Relaxed structures: Fm-3m AgBr(100) on F-43m AlAs(100)

2 cells of AgBr(100) on 2 of AlAs(100), with [010] along [001]; the film is strained by −1.3% and −1.3% in the plane and +1.5% along its normal. The learned potential PET-MAD placed the film on the substrate, for up to three pairs of terminations. DFT then relaxed up to 6 Å on each side of the interface, with the rest of the substrate held and the rest of the film rigid, and the same atoms of each slab alone.

The interface (16 Ag, 14 Al, 14 As and 16 Br atoms), relaxed in r2SCAN+rVV10:
60
Lattice="4.0073 4.0073 0 -4.0073 4.0073 0 0 0 53.76" pbc="T T F"
As -2.002 3.728 6.735
As 2.004 4.293 6.737
Al 2.007 2.007 6.914
Al -4.006 4.005 8.207
Al 0 4.005 8.207
As 0.015 2 9.657
As -0.015 6.009 9.657
Al -2.004 2.004 11.07
Al 2.004 2.004 11.07
As -2.004 4.007 12.486
As 2.004 4.007 12.486
Al 0 0 13.903
Al 0 4.007 13.903
As 0 2.004 15.32
As 0 6.011 15.32
Al -2.004 2.004 16.737
Al 2.004 2.004 16.737
As -2.004 4.007 18.154
As 2.004 4.007 18.154
Al 0 4.004 19.562
Al 0 8.011 19.569
As 0 2.005 20.978
As 0 6.001 20.978
Al -2.004 6.004 22.401
Al 2.003 6.005 22.401
As -2.196 4.001 23.808
As 2.194 4 23.806
Al -0.001 3.997 24.681
Ag -2.545 3.993 26.372
Ag 2.55 3.987 26.367
Br -0.002 2.311 26.679
Br 0.003 5.673 26.685
Br -2.147 3.978 29.405
Br 2.144 3.977 29.403
Ag -0.001 2.146 29.528
Ag 0.001 5.806 29.532
Br -0.016 1.967 32.349
Ag -2.02 3.971 32.349
Ag 1.988 3.971 32.349
Br -0.016 5.974 32.349
Ag -0.016 1.967 35.262
Br -2.02 3.971 35.262
Br 1.988 3.971 35.262
Ag -0.016 5.974 35.262
Br -0.016 1.967 38.175
Ag -2.02 3.971 38.175
Ag 1.988 3.971 38.175
Br -0.016 5.974 38.175
Ag -0.016 1.967 41.088
Br -2.02 3.971 41.088
Br 1.988 3.971 41.088
Ag -0.016 5.974 41.088
Br -0.016 1.97 43.939
Br -0.016 5.977 43.939
Ag -2.021 3.97 44.207
Ag 1.987 3.97 44.207
Ag -0.019 1.986 46.731
Ag -0.019 5.994 46.731
Br -2.023 3.991 47.082
Br 1.984 3.991 47.082

The strained slab of Fm-3m AgBr(100) alone (16 Ag and 16 Br atoms), relaxed in r2SCAN+rVV10:
32
Lattice="4.0073 4.0073 0 -4.0073 4.0073 0 0 0 34.56" pbc="T T F"
Br -0.084 6.617 6.931
Br -0.086 2.602 6.956
Ag -2.083 4.727 7.45
Ag 1.911 4.723 7.446
Ag -0.079 5.849 9.714
Ag -0.078 1.855 9.764
Br -2.087 3.876 10.093
Br 1.929 3.878 10.091
Br -0.076 1.925 12.938
Ag -2.079 3.928 12.938
Ag 1.928 3.928 12.938
Br -0.076 5.932 12.938
Ag -0.076 1.925 15.85
Br -2.079 3.928 15.85
Br 1.928 3.928 15.85
Ag -0.076 5.932 15.85
Br -0.076 1.925 18.763
Ag -2.079 3.928 18.763
Ag 1.928 3.928 18.763
Br -0.076 5.932 18.763
Ag -0.076 1.925 21.676
Br -2.079 3.928 21.676
Br 1.928 3.928 21.676
Ag -0.076 5.932 21.676
Br -0.075 1.927 24.527
Br -0.075 5.935 24.527
Ag -2.08 3.928 24.796
Ag 1.927 3.928 24.796
Ag -0.079 1.944 27.319
Ag -0.079 5.951 27.319
Br -2.083 3.949 27.67
Br 1.924 3.949 27.67

The interface (16 Ag, 14 Al, 14 As and 16 Br atoms), relaxed in r2SCAN+rVV10:
60
Lattice="4.0073 4.0073 0 -4.0073 4.0073 0 0 0 57.6" pbc="T T F"
As -2.001 3.984 6.923
Al -3.483 4.006 8.716
Al -0.526 4.009 8.72
As 0.004 2.005 10.032
As 0 6.012 10.034
Al 2.004 2.027 11.463
Al 2.005 5.987 11.461
As -2.004 4.007 12.872
As 2.004 4.007 12.872
Al 0 0 14.289
Al 0 4.007 14.289
As 0 2.004 15.706
As 0 6.011 15.706
Al -2.004 2.004 17.122
Al 2.004 2.004 17.122
As -2.004 4.007 18.539
As 2.004 4.007 18.539
Al 0 0 19.956
Al 0 4.007 19.956
As -0.018 2.004 21.387
As 0.006 6.011 21.365
Al -1.992 6.01 22.769
Al 1.976 6.011 22.82
As -1.987 4.035 24.23
As 2.023 3.979 24.228
Al 0.013 0.531 25.541
Al 0.016 3.487 25.541
As -0.475 2.011 27.301
Ag 1.401 1.922 28.973
Br 3.04 3.851 29.988
Br -0.975 4.059 30.032
Ag 1.207 5.947 30.238
Ag 2.794 3.957 32.846
Ag -1.214 4.021 32.888
Br 0.782 1.982 32.963
Br 0.828 5.991 33.019
Ag 0.804 1.979 35.848
Br -1.2 3.982 35.848
Br 2.807 3.982 35.848
Ag 0.804 5.986 35.848
Br 0.804 1.979 38.761
Ag -1.2 3.982 38.761
Ag 2.807 3.982 38.761
Br 0.804 5.986 38.761
Ag 0.804 1.979 41.673
Br -1.2 3.982 41.673
Br 2.807 3.982 41.673
Ag 0.804 5.986 41.673
Br 0.804 1.979 44.586
Ag -1.2 3.982 44.586
Ag 2.807 3.982 44.586
Br 0.804 5.986 44.586
Br -1.2 3.985 47.438
Br 2.808 3.985 47.438
Ag 0.803 1.979 47.706
Ag 0.803 5.986 47.706
Ag -1.203 4.002 50.229
Ag 2.804 4.002 50.229
Br 0.8 1.999 50.58
Br 0.8 6.007 50.58
